Relaxed crystal structures

RhNb3Se6 (P6322), relaxed in r2SCAN:
{"group": "P6_322", "cell": {"a": 6.042, "c": 12.602}, "sites": [["Rh", "2c", "1/3", "2/3", 0.25], ["Nb", "2a", 0, 0, 0], ["Nb", "4f", "1/3", "2/3", 0.5008], ["Se", "12i", 0.0047, 0.3332, 0.8681]]}

KNb3S6 (P6322), relaxed in r2SCAN:
{"group": "P6_322", "cell": {"a": 5.833, "c": 16.423}, "sites": [["K", "2c", "1/3", "2/3", 0.25], ["Nb", "2a", 0, 0, 0], ["Nb", "4f", "1/3", "2/3", 0.4999], ["S", "12i", 0.0014, 0.3335, 0.9059]]}

CsNb3S6 (P-62m), relaxed in r2SCAN:
{"group": "P-62m", "cell": {"a": 5.84, "c": 8.891}, "sites": [["Cs", "1a", 0, 0, 0], ["Nb", "3g", 0.3302, 0, 0.5], ["S", "6i", 0.6635, 0, 0.3265]]}

CsNb3S6 (P-31m), relaxed in r2SCAN:
{"group": "P-31m", "cell": {"a": 5.901, "c": 8.888}, "sites": [["Cs", "1a", 0, 0, 0], ["Nb", "1b", 0, 0, 0.5], ["Nb", "2d", "1/3", "2/3", 0.5], ["S", "6k", 0.3346, 0, 0.3281]]}

TlNb3S6 (P-62m), relaxed in r2SCAN:
{"group": "P-62m", "cell": {"a": 5.831, "c": 8.108}, "sites": [["Tl", "1a", 0, 0, 0], ["Nb", "3g", 0.3316, 0, 0.5], ["S", "6i", 0.6652, 0, 0.3096]]}

CsNb3S6 (P1), relaxed in r2SCAN:
{"group": "P1", "cell": {"a": 8.97, "b": 6.795, "c": 17.905, "alpha": 90.08, "beta": 82.89, "gamma": 79.13}, "sites": [["Cs", "1a", 0.294, 0.1765, 0.246], ["Cs", "1a", 0.8205, 0.7786, 0.2542], ["Cs", "1a", 0.6916, 0.81, 0.7493], ["Cs", "1a", 0.1639, 0.2081, 0.7442], ["Nb", "1a", -0.0075, -0.0065, -0.0016], ["Nb", "1a", -0.0076, 0.4936, -0.0016], ["Nb", "1a", 0.2962, 0.1676, 0.9973], ["Nb", "1a", 0.2977, 0.6677, 0.9975], ["Nb", "1a", 0.6888, 0.8195, -0.0006], ["Nb", "1a", 0.6872, 0.3194, -0.0006], ["Nb", "1a", 0.884, 0.02, 0.4982], ["Nb", "1a", 0.8841, 0.5207, 0.4982], ["Nb", "1a", 0.2181, 0.1869, 0.4978], ["Nb", "1a", 0.2179, 0.6875, 0.498], ["Nb", "1a", 0.5452, 0.8551, 0.4983], ["Nb", "1a", 0.5442, 0.3551, 0.4985], ["S", "1a", 0.0723, 0.2239, 0.0888], ["S", "1a", 0.0749, 0.7233, 0.0883], ["S", "1a", 0.9127, 0.7631, 0.9079], ["S", "1a", 0.9098, 0.2638, 0.9087], ["S", "1a", 0.7466, 0.0559, 0.0899], ["S", "1a", 0.7468, 0.554, 0.0894], ["S", "1a", 0.2383, 0.9309, 0.907], ["S", "1a", 0.2381, 0.4333, 0.9075], ["S", "1a", 0.4164, 0.8881, 0.0748], ["S", "1a", 0.4159, 0.3885, 0.0745], ["S", "1a", 0.5687, 0.099, 0.9219], ["S", "1a", 0.5691, 0.5986, 0.9222], ["S", "1a", 0.0157, 0.2373, 0.4113], ["S", "1a", 0.0169, 0.7371, 0.4115], ["S", "1a", 0.3498, 0.9034, 0.4106], ["S", "1a", 0.349, 0.4052, 0.411], ["S", "1a", 0.6815, 0.0722, 0.4126], ["S", "1a", 0.6815, 0.5687, 0.4129], ["S", "1a", 0.9714, 0.2489, 0.5846], ["S", "1a", 0.9723, 0.7488, 0.585], ["S", "1a", 0.3045, 0.915, 0.5852], ["S", "1a", 0.3037, 0.4175, 0.585], ["S", "1a", 0.6378, 0.0828, 0.5845], ["S", "1a", 0.638, 0.581, 0.5842]]}

CsNb3Te6 (P-1), relaxed in r2SCAN:
{"group": "P-1", "cell": {"a": 9.859, "b": 7.376, "c": 10.487, "alpha": 90.38, "beta": 74.22, "gamma": 79.25}, "sites": [["Cs", "2i", 0.2508, 0.1956, 0.471], ["Nb", "1a", 0, 0, 0], ["Nb", "1c", 0, 0.5, 0], ["Nb", "2i", 0.2887, 0.1779, -0.0086], ["Nb", "2i", 0.2895, 0.6777, -0.0103], ["Te", "2i", 0.0458, 0.2404, 0.1921], ["Te", "2i", 0.0491, 0.7396, 0.1906], ["Te", "2i", 0.7237, 0.0705, 0.2004], ["Te", "2i", 0.7245, 0.5706, 0.1997], ["Te", "2i", 0.4041, 0.8987, 0.1458], ["Te", "2i", 0.4032, 0.4028, 0.1463]]}

HgNb3S6 (P-6m2), relaxed in r2SCAN:
{"group": "P-6m2", "cell": {"a": 3.373, "c": 21.337}, "sites": [["Hg", "1e", "-1/3", "1/3", 0], ["Nb", "2h", "1/3", "2/3", 0.211], ["Nb", "1d", "1/3", "2/3", 0.5], ["S", "2g", 0, 0, 0.1388], ["S", "2i", "2/3", "1/3", 0.2824], ["S", "2g", 0, 0, 0.4275]]}

HgNb3S6 (P-6m2), relaxed in PBEsol:
{"group": "P-6m2", "cell": {"a": 3.302, "c": 20.223}, "sites": [["Hg", "1e", "2/3", "1/3", 0], ["Nb", "2h", "1/3", "2/3", 0.2127], ["Nb", "1d", "1/3", "2/3", 0.5], ["S", "2g", 0, 0, 0.1352], ["S", "2i", "2/3", "1/3", 0.2894], ["S", "2g", 0, 0, 0.4231]]}

NaNb3S6 (P-31m), relaxed in r2SCAN:
{"group": "P-31m", "cell": {"a": 5.865, "c": 27.968}, "sites": [["Na", "2c", "1/3", "2/3", 0], ["Na", "2e", 0, 0, 0.2573], ["Nb", "2e", 0, 0, 0.1281], ["Nb", "4h", "1/3", "2/3", 0.1286], ["Nb", "2e", 0, 0, 0.3912], ["Nb", "4h", "1/3", "2/3", 0.3907], ["S", "6k", 0.3325, 0, 0.073], ["S", "6k", 0.3343, 0, 0.1832], ["S", "6k", 0.3342, 0, 0.3357], ["S", "6k", 0.6664, 0, 0.4452]]}

RbNb3S6 (P-3m1), relaxed in r2SCAN:
{"group": "P-3m1", "cell": {"a": 6.771, "c": 25.466}, "sites": [["Rb", "2d", "1/3", "2/3", 0.1705], ["Rb", "2d", "1/3", "2/3", 0.5007], ["Nb", "1a", 0, 0, 0], ["Nb", "2d", "1/3", "2/3", 0.3359], ["Nb", "3e", 0.5, 0, 0], ["Nb", "6i", 0.1609, 0.8391, 0.6638], ["S", "2c", 0, 0, 0.2742], ["S", "2c", 0, 0, 0.3991], ["S", "2d", "1/3", "2/3", 0.94], ["S", "6i", 0.1662, 0.8338, 0.0602], ["S", "6i", 0.4983, 0.5017, 0.7235], ["S", "6i", 0.4996, 0.5004, 0.6039]]}

KNb3S6 (P21/m), relaxed in r2SCAN:
{"group": "P2_1/m", "cell": {"a": 5.868, "b": 6.777, "c": 24.293, "beta": 89.84}, "sites": [["K", "2e", 0.8498, 0.25, 0.1668], ["K", "2e", 0.8166, 0.25, 0.5006], ["Nb", "2a", 0, 0, 0], ["Nb", "2e", 0.5578, 0.25, 0.0004], ["Nb", "4f", 0.3445, -0.0013, 0.3342], ["Nb", "2e", 0.8287, 0.25, 0.3344], ["Nb", "2e", 0.8289, 0.75, 0.3341], ["S", "4f", 0.6618, -0.007, 0.0627], ["S", "2e", 0.1786, 0.25, 0.0596], ["S", "2e", 0.1497, 0.75, 0.0672], ["S", "4f", 0.006, -0.0002, 0.272], ["S", "2e", 0.5021, 0.25, 0.2702], ["S", "2e", 0.504, 0.75, 0.2702], ["S", "4f", 0.0036, 0.0002, 0.3973], ["S", "2e", 0.4988, 0.25, 0.3984], ["S", "2e", 0.5055, 0.75, 0.3988]]}

KNb3S6 (P-3m1), relaxed in r2SCAN:
{"group": "P-3m1", "cell": {"a": 6.768, "c": 24.404}, "sites": [["K", "2d", "1/3", "2/3", 0.1702], ["K", "2d", "1/3", "2/3", 0.5006], ["Nb", "1a", 0, 0, 0], ["Nb", "2d", "1/3", "2/3", 0.3356], ["Nb", "3e", 0.5, 0, 0], ["Nb", "6i", 0.1606, 0.8394, 0.6642], ["S", "2c", 0, 0, 0.271], ["S", "2c", 0, 0, 0.4013], ["S", "2d", "1/3", "2/3", 0.9374], ["S", "6i", 0.1661, 0.8339, 0.0629], ["S", "6i", 0.4985, 0.5015, 0.7265], ["S", "6i", 0.4994, 0.5006, 0.6015]]}

KNb3S6 (P21/m), relaxed in PBEsol:
{"group": "P2_1/m", "cell": {"a": 5.778, "b": 6.672, "c": 24.203, "beta": 89.7}, "sites": [["K", "2e", 0.8438, 0.25, 0.1677], ["K", "2e", 0.8099, 0.25, 0.5007], ["Nb", "2a", 0, 0, 0], ["Nb", "2e", 0.5449, 0.25, -0.0001], ["Nb", "4f", 0.3412, -0.0022, 0.3346], ["Nb", "2e", 0.837, 0.25, 0.3349], ["Nb", "2e", 0.8385, 0.75, 0.3346], ["S", "4f", 0.6618, -0.0057, 0.0636], ["S", "2e", 0.1765, 0.25, 0.0609], ["S", "2e", 0.1507, 0.75, 0.067], ["S", "4f", 0.0079, -0.0001, 0.2716], ["S", "2e", 0.5052, 0.25, 0.2712], ["S", "2e", 0.5086, 0.75, 0.271], ["S", "4f", 0.0045, 0.0005, 0.3986], ["S", "2e", 0.5008, 0.25, 0.3984], ["S", "2e", 0.5087, 0.75, 0.3988]]}
